Relaxed surfaces of In2Sc2Ir4Ba5Sr7O24 (P2)

Miller indices refer to the conventional cell with roughly a = 6.9 Å, b = 9.9 Å, c = 11.5 Å, beta = 124.0°. A slab's termination, or an adsorbate's site, needn't be the most stable one. Unless it was free, the lattice is the bulk crystal's, which may come from another functional.

A (010) slab (10 Ba, 4 In, 8 Ir, 48 O, 4 Sc and 14 Sr atoms), relaxed in r2SCAN with the first 44 atoms held:
88
Lattice="6.8667 0 0 0.4524 9.501 0 0 0 34.1997" pbc="T T F"
Sr 6.021 1.741 12.785
Sr 1.298 7.76 12.785
O 1.246 3.525 12.98
O 6.073 5.976 12.98
Sr 3.66 4.75 13.3
O 1.552 0.494 13.611
O 5.767 9.007 13.611
O 3.815 2.009 13.889
O 3.504 7.492 13.889
In 0.226 4.75 14.529
Sc 3.433 0 14.55
Ir 1.866 2.319 14.56
Ir 5.453 7.182 14.56
O 6.77 2.655 15.165
O 0.549 6.846 15.165
O 2.156 4.179 15.448
O 5.163 5.322 15.448
Ba 0 0 15.897
O 2.514 1.096 16.15
O 4.805 8.405 16.15
Ba 4.469 2.986 16.432
Ba 2.85 6.515 16.432
Ba 1.031 2.977 17.768
Ba 6.288 6.524 17.768
O 5.796 1.15 18.075
O 1.523 8.351 18.075
Sr 3.433 0 18.28
O 5.529 4.268 18.745
O 1.79 5.233 18.745
O 3.257 2.694 19.018
O 4.062 6.807 19.018
In 0 0 19.643
Ir 5.208 2.408 19.635
Ir 2.111 7.093 19.635
Sc 3.66 4.75 19.661
O 0.301 2.077 20.303
O 7.018 7.424 20.303
O 4.886 0.564 20.534
O 2.433 8.937 20.534
Sr 0.226 4.75 20.896
O 4.622 3.624 21.216
O 2.697 5.877 21.216
Sr 2.599 1.728 21.393
Sr 4.721 7.773 21.393
Ba 0.854 2.922 8.029
Ba 6.465 6.579 8.029
O 5.74 1.086 8.236
O 1.579 8.415 8.236
Sr 3.433 0 8.68
O 5.578 4.274 8.877
O 1.741 5.227 8.877
O 3.178 2.624 9.159
O 4.141 6.877 9.159
In 0 0 9.725
Sc 3.66 4.75 9.686
Ir 5.163 2.395 9.755
Ir 2.156 7.106 9.755
O 0.276 2.103 10.419
O 7.043 7.398 10.419
O 4.867 0.565 10.706
O 2.452 8.936 10.706
Sr 0.226 4.75 11.052
O 4.593 3.645 11.318
O 2.726 5.856 11.318
Sr 2.594 1.766 11.553
Sr 4.725 7.734 11.553
Sr 6.036 1.766 22.644
Sr 1.283 7.735 22.644
O 1.208 3.555 22.866
O 6.111 5.946 22.866
Sr 3.66 4.75 23.136
O 1.503 0.488 23.478
O 5.816 9.013 23.478
O 3.796 2.036 23.766
O 3.523 7.465 23.766
Sc 3.433 0 24.413
Ir 1.823 2.31 24.429
Ir 5.496 7.191 24.429
In 0.226 4.75 24.518
O 6.707 2.608 25.045
O 0.612 6.893 25.045
O 2.194 4.192 25.318
O 5.125 5.309 25.318
Ba 0 0 25.72
O 2.48 1.034 25.942
O 4.839 8.467 25.942
Ba 4.306 2.911 26.156
Ba 3.013 6.59 26.156

A (110) slab (15 Ba, 6 In, 12 Ir, 72 O, 6 Sc and 21 Sr atoms), relaxed in r2SCAN with the first 44 atoms held:
132
Lattice="11.4635 0 0 3.8422 11.3912 0 0 0 29.3483" pbc="T T F"
Ba 11.463 5.32 12.837
Ba 3.816 5.942 12.83
Sr 7.643 0.249 12.879
Sr 7.653 11.072 12.87
O 11.004 2.56 13.049
O 8.091 2.879 13.052
O 4.253 8.766 13.111
O 7.177 8.427 13.152
Ba 7.647 5.625 13.379
Sr 15.284 11.365 13.356
O 5.397 1.451 13.707
O 2.255 3.984 13.689
O 13.016 7.329 13.714
O 9.911 9.843 13.816
O 2.224 1.292 13.982
O 5.364 4.149 13.969
O 13.039 9.999 14.005
O 9.911 7.085 14.136
In 3.811 2.714 14.619
Ir 6.743 2.74 14.635
Sc 9.542 2.732 14.629
Ir 12.342 2.741 14.633
Ir 8.539 8.545 14.729
Ir 2.924 8.572 14.681
Sc 5.732 8.581 14.718
In 11.463 8.565 14.709
O 8.08 1.278 15.271
O 10.965 4.193 15.299
O 7.204 10.012 15.349
O 4.286 7.148 15.369
O 10.994 1.44 15.546
O 8.12 4.044 15.558
O 4.26 9.844 15.64
O 7.211 7.282 15.682
Ba 13.354 5.682 15.955
Sr 9.548 11.309 15.975
O 5.366 2.545 16.184
O 2.257 2.87 16.186
O 13.016 8.432 16.261
O 9.888 8.675 16.302
Sr 13.379 11.036 16.449
Sr 1.89 0.227 16.469
Ba 5.73 5.357 16.518
Sr 9.542 5.963 16.493
Ba 3.866 7.947 7.977
Ba 7.641 9.058 8.001
Sr 7.706 2.325 8.244
Sr 11.41 3.214 8.207
O 3.32 5.323 8.183
O 11.96 5.739 8.175
O 4.357 0.284 8.254
O 10.994 11.211 8.262
Ba 11.493 8.486 8.449
Sr 3.824 2.793 8.616
O 9.212 4.252 8.839
O 6.087 6.887 8.754
O 5.412 10.106 8.778
O 9.92 1.307 8.887
O 9.206 7.119 9.038
O 1.597 1.555 9.102
O 6.049 4.019 9.085
O 13.752 9.828 9.151
In 7.645 5.594 9.57
In 3.852 11.367 9.641
Ir 2.924 0.058 9.737
Ir 4.727 5.543 9.691
Sc 1.905 5.578 9.678
Ir 10.558 5.646 9.703
Sc 5.753 0.013 9.771
Ir 12.412 11.318 9.783
O 3.377 7.048 10.317
O 11.868 4.146 10.38
O 8.102 9.977 10.398
O 7.252 1.419 10.465
O 3.387 4.264 10.649
O 11.942 6.956 10.591
O 4.241 1.31 10.74
O 11.094 10.048 10.727
Ba 5.731 8.521 11.05
Sr 9.552 2.755 11.106
O 9.165 5.434 11.25
O 6.134 5.706 11.231
O 9.946 0.079 11.344
O 5.361 11.278 11.294
Sr 1.891 2.467 11.554
Sr 5.753 3.082 11.569
Ba 9.56 8.18 11.592
Sr 13.395 8.828 11.556
Ba 7.614 2.47 17.762
Ba 11.449 3.102 17.766
Sr 3.798 8.229 17.784
Sr 7.667 8.807 17.794
O 4.286 0.022 18.04
O 11.894 5.868 18.025
O 10.972 11.151 18.02
O 3.304 5.61 18.095
Ba 3.787 2.768 18.245
Sr 11.451 8.523 18.212
O 5.406 9.983 18.643
O 9.873 1.219 18.687
O 9.177 4.407 18.706
O 6.073 7.026 18.736
O 1.563 1.297 18.944
O 9.247 7.111 18.892
O 13.653 9.901 18.877
O 6.026 4.262 19.014
Ir 10.575 5.658 19.604
Ir 6.756 11.24 19.611
In 3.811 11.281 19.642
Ir 12.327 11.362 19.595
Ir 4.689 5.747 19.656
In 7.631 5.709 19.709
Sc 13.367 5.704 19.722
Sc 9.544 11.297 19.691
O 8.058 9.717 20.228
O 7.142 1.465 20.271
O 11.915 4.168 20.261
O 3.408 7.297 20.251
O 4.244 1.241 20.523
O 11.902 7.053 20.457
O 11.016 9.962 20.456
O 3.384 4.362 20.553
Sr 5.726 8.49 20.745
Ba 9.516 2.814 20.907
O 9.881 0.081 21.128
Sr 5.592 3.254 21.136
Sr 9.65 8.068 21.11
Sr 13.272 8.951 21.107
O 5.355 11.016 21.124
O 9.203 5.549 21.161
O 6.067 5.874 21.184
Ba 1.965 2.297 21.337
